Relaxed structures: Zn(0001) on HfO2(001) (tetragonal zirconia structure)

The metal film is strained to fit the substrate, and the learned potential PET-MAD placed it. DFT then relaxed the substrate's upper half and the film's two nearest planes, with the rest of the film rigid.

The substrate's slab alone (24 Hf and 48 O atoms), relaxed in r2SCAN+rVV10:
72
Lattice="-7.1372 0 0 -3.5686 -10.7058 0 0 0 30.8618" pbc="T T F"
O -8.982 -10.703 5.5
O -5.413 -10.703 5.5
O -8.982 -7.135 5.5
O -5.413 -7.135 5.5
O -5.413 -3.566 5.5
O -1.844 -3.566 5.5
Hf -7.2 -10.704 6.439
Hf -3.631 -10.704 6.439
Hf -7.2 -7.135 6.439
Hf -3.631 -7.135 6.439
Hf -7.2 -3.567 6.439
Hf -3.631 -3.567 6.439
O -7.197 -8.919 7.373
O -3.628 -8.919 7.373
O -7.197 -5.351 7.373
O -3.628 -5.351 7.373
O -7.197 -1.782 7.373
O -3.628 -1.782 7.373
O -8.965 -10.704 8.092
O -5.396 -10.704 8.092
O -8.965 -7.136 8.092
O -5.396 -7.136 8.092
O -5.396 -3.567 8.092
O -1.828 -3.567 8.092
Hf -8.918 -8.92 9.068
Hf -5.349 -8.92 9.068
Hf -8.918 -5.351 9.068
Hf -5.349 -5.351 9.068
Hf -5.349 -1.782 9.068
Hf -1.78 -1.782 9.068
O -7.137 -8.921 10.091
O -3.569 -8.921 10.091
O -7.137 -5.353 10.091
O -3.569 -5.353 10.091
O -7.137 -1.784 10.091
O -3.569 -1.784 10.091
O -8.94 -7.13 10.701
O -5.372 -7.13 10.702
O -5.352 -3.567 10.743
O -1.784 -3.567 10.744
O -5.372 -0.005 10.704
O -1.804 -0.005 10.702
Hf -7.136 -10.691 11.688
Hf -3.57 -10.691 11.688
Hf -7.137 -7.137 11.687
Hf -3.568 -7.138 11.687
Hf -7.107 -3.561 11.708
Hf -3.539 -3.561 11.709
O -7.535 -8.914 12.608
O -3.971 -8.915 12.605
O -7.34 -5.354 12.638
O -3.772 -5.354 12.638
O -7.342 -1.77 12.64
O -3.774 -1.77 12.64
O -5.719 -10.682 13.449
O -9.286 -7.146 13.448
O -5.72 -7.145 13.449
O -9.29 -10.678 13.451
O -5.813 -3.562 13.562
O -2.246 -3.563 13.564
Hf -5.306 -8.912 14.348
Hf -8.871 -8.912 14.351
Hf -6.034 -5.384 14.405
Hf -2.468 -5.386 14.404
Hf -6.022 -1.737 14.402
Hf -2.454 -1.738 14.403
O -7.124 -8.907 15.278
O -3.558 -8.9 15.276
O -7.784 -5.422 15.315
O -4.215 -5.419 15.316
O -4.203 -1.696 15.317
O -0.634 -1.693 15.318

The strained film alone (52 Zn atoms), relaxed in r2SCAN+rVV10:
52
Lattice="-7.1372 0 0 -3.5686 -10.7058 0 0 0 30.8618" pbc="T T F"
Zn -7.303 -2.562 17.901
Zn -8.114 -9.975 17.976
Zn -5.65 -9.152 17.98
Zn -3.173 -8.332 17.987
Zn -7.839 -7.505 17.979
Zn -5.371 -6.679 17.976
Zn -2.906 -5.851 17.979
Zn -7.569 -5.033 17.988
Zn -5.1 -4.209 17.97
Zn -2.63 -3.383 17.967
Zn -4.828 -1.739 17.978
Zn -2.352 -0.916 17.976
Zn -7.014 -0.109 17.985
Zn -4.996 -10.465 20.369
Zn -9.667 -9.637 20.361
Zn -7.196 -8.815 20.373
Zn -4.724 -7.993 20.37
Zn -9.393 -7.171 20.368
Zn -6.918 -6.344 20.368
Zn -4.445 -5.52 20.38
Zn -1.975 -4.699 20.359
Zn -6.646 -3.874 20.372
Zn -4.181 -3.048 20.355
Zn -1.705 -2.229 20.37
Zn -6.37 -1.404 20.382
Zn -3.899 -0.58 20.372
Zn -8.116 -9.957 22.698
Zn -5.646 -9.133 22.698
Zn -3.175 -8.31 22.698
Zn -7.842 -7.486 22.698
Zn -5.371 -6.663 22.698
Zn -2.9 -5.839 22.698
Zn -7.567 -5.016 22.698
Zn -5.097 -4.192 22.698
Zn -2.626 -3.369 22.698
Zn -7.293 -2.545 22.698
Zn -4.822 -1.722 22.698
Zn -2.351 -0.898 22.698
Zn -7.018 -0.074 22.698
Zn -5.005 -10.506 25.068
Zn -9.672 -9.682 25.068
Zn -7.201 -8.859 25.068
Zn -4.73 -8.035 25.068
Zn -9.397 -7.212 25.068
Zn -6.926 -6.388 25.068
Zn -4.456 -5.565 25.068
Zn -1.985 -4.741 25.068
Zn -6.652 -3.917 25.068
Zn -4.181 -3.094 25.068
Zn -1.711 -2.271 25.068
Zn -6.377 -1.447 25.068
Zn -3.907 -0.623 25.068

The substrate's slab alone (24 Hf and 48 O atoms), relaxed in r2SCAN+rVV10:
72
Lattice="-7.1372 0 0 -3.5686 -10.7058 0 0 0 30.8618" pbc="T T F"
O -8.982 -10.703 5.5
O -5.413 -10.703 5.5
O -8.982 -7.135 5.5
O -5.413 -7.135 5.5
O -5.413 -3.566 5.5
O -1.844 -3.566 5.5
Hf -7.2 -10.704 6.439
Hf -3.631 -10.704 6.439
Hf -7.2 -7.135 6.439
Hf -3.631 -7.135 6.439
Hf -7.2 -3.567 6.439
Hf -3.631 -3.567 6.439
O -7.197 -8.919 7.373
O -3.628 -8.919 7.373
O -7.197 -5.351 7.373
O -3.628 -5.351 7.373
O -7.197 -1.782 7.373
O -3.628 -1.782 7.373
O -8.965 -10.704 8.092
O -5.396 -10.704 8.092
O -8.965 -7.136 8.092
O -5.396 -7.136 8.092
O -5.396 -3.567 8.092
O -1.828 -3.567 8.092
Hf -8.918 -8.92 9.068
Hf -5.349 -8.92 9.068
Hf -8.918 -5.351 9.068
Hf -5.349 -5.351 9.068
Hf -5.349 -1.782 9.068
Hf -1.78 -1.782 9.068
O -7.137 -8.921 10.091
O -3.569 -8.921 10.091
O -7.137 -5.353 10.091
O -3.569 -5.353 10.091
O -7.137 -1.784 10.091
O -3.569 -1.784 10.091
O -8.922 -7.138 10.707
O -5.353 -7.138 10.707
O -5.353 -3.569 10.707
O -1.785 -3.569 10.707
O -5.353 -0.001 10.707
O -1.785 -0.001 10.707
Hf -7.135 -7.142 11.695
Hf -3.566 -7.142 11.695
Hf -7.135 -3.573 11.695
Hf -3.566 -3.573 11.695
Hf -7.135 -0.005 11.695
Hf -3.566 -0.005 11.695
O -7.162 -8.926 12.659
O -3.594 -8.926 12.659
O -7.162 -5.357 12.659
O -3.594 -5.357 12.659
O -7.162 -1.789 12.659
O -3.594 -1.789 12.659
O -8.962 -7.142 13.403
O -5.393 -7.142 13.403
O -5.393 -3.573 13.403
O -1.825 -3.573 13.403
O -5.393 -0.005 13.403
O -1.825 -0.005 13.403
Hf -8.973 -8.926 14.329
Hf -5.404 -8.926 14.329
Hf -5.404 -5.358 14.329
Hf -1.836 -5.358 14.329
Hf -5.404 -1.789 14.329
Hf -1.836 -1.789 14.329
O -7.185 -8.926 15.264
O -3.617 -8.926 15.264
O -7.185 -5.358 15.264
O -3.617 -5.358 15.264
O -7.185 -1.789 15.264
O -3.617 -1.789 15.264

The strained film alone (52 Zn atoms), relaxed in r2SCAN+rVV10:
52
Lattice="-7.1372 0 0 -3.5686 -10.7058 0 0 0 30.8618" pbc="T T F"
Zn -7.9 -10.048 17.526
Zn -5.429 -9.224 17.526
Zn -2.959 -8.401 17.525
Zn -7.625 -7.577 17.525
Zn -5.155 -6.753 17.526
Zn -2.684 -5.93 17.526
Zn -7.351 -5.106 17.526
Zn -4.88 -4.283 17.526
Zn -2.41 -3.459 17.526
Zn -7.076 -2.636 17.526
Zn -4.606 -1.812 17.526
Zn -2.135 -0.989 17.526
Zn -6.802 -0.165 17.526
Zn -4.781 -10.541 19.917
Zn -9.447 -9.717 19.917
Zn -6.977 -8.893 19.917
Zn -4.506 -8.07 19.917
Zn -9.173 -7.247 19.917
Zn -6.702 -6.423 19.917
Zn -4.232 -5.599 19.917
Zn -1.761 -4.776 19.917
Zn -6.428 -3.952 19.917
Zn -3.957 -3.129 19.917
Zn -1.487 -2.305 19.917
Zn -6.153 -1.482 19.917
Zn -3.683 -0.658 19.917
Zn -7.888 -10.025 22.229
Zn -5.417 -9.202 22.229
Zn -2.947 -8.378 22.229
Zn -7.614 -7.555 22.229
Zn -5.143 -6.731 22.229
Zn -2.672 -5.908 22.229
Zn -7.339 -5.084 22.229
Zn -4.868 -4.261 22.229
Zn -2.398 -3.437 22.229
Zn -7.064 -2.614 22.229
Zn -4.594 -1.79 22.229
Zn -2.123 -0.967 22.229
Zn -6.79 -0.143 22.229
Zn -4.777 -10.575 24.599
Zn -9.444 -9.751 24.599
Zn -6.973 -8.927 24.599
Zn -4.502 -8.104 24.599
Zn -9.169 -7.28 24.599
Zn -6.698 -6.457 24.599
Zn -4.228 -5.633 24.599
Zn -1.757 -4.81 24.599
Zn -6.424 -3.986 24.599
Zn -3.953 -3.163 24.599
Zn -1.483 -2.339 24.599
Zn -6.149 -1.516 24.599
Zn -3.679 -0.692 24.599
